Relaxed crystal structures

AgNbSe2 (P63/mmc), relaxed in r2SCAN:
{"group": "P6_3/mmc", "cell": {"a": 3.55, "c": 14.655}, "sites": [["Ag", "2a", 0, 0, 0], ["Nb", "2b", 0, 0, 0.25], ["Se", "4f", "1/3", "2/3", 0.1377]]}

TlSbTe2 (P63/mmc), relaxed in r2SCAN:
{"group": "P6_3/mmc", "cell": {"a": 4.37, "c": 16.83}, "sites": [["Sb", "2a", 0, 0, 0], ["Tl", "2b", 0, 0, 0.25], ["Te", "4f", "1/3", "2/3", 0.1065]]}

NaSbTe2 (P63/mmc), relaxed in r2SCAN:
{"group": "P6_3/mmc", "cell": {"a": 4.37, "c": 15.719}, "sites": [["Sb", "2a", 0, 0, 0], ["Na", "2b", 0, 0, 0.25], ["Te", "4f", "1/3", "2/3", 0.1135]]}

MgMoAs2 (P63/mmc), relaxed in r2SCAN:
{"group": "P6_3/mmc", "cell": {"a": 3.522, "c": 13.429}, "sites": [["Mg", "2a", 0, 0, 0], ["Mo", "2b", 0, 0, 0.25], ["As", "4f", "1/3", "2/3", 0.1337]]}

TlScTe2 (P63/mmc), relaxed in r2SCAN:
{"group": "P6_3/mmc", "cell": {"a": 4.228, "c": 16.676}, "sites": [["Sc", "2a", 0, 0, 0], ["Tl", "2b", 0, 0, 0.25], ["Te", "4f", "1/3", "2/3", 0.0995]]}
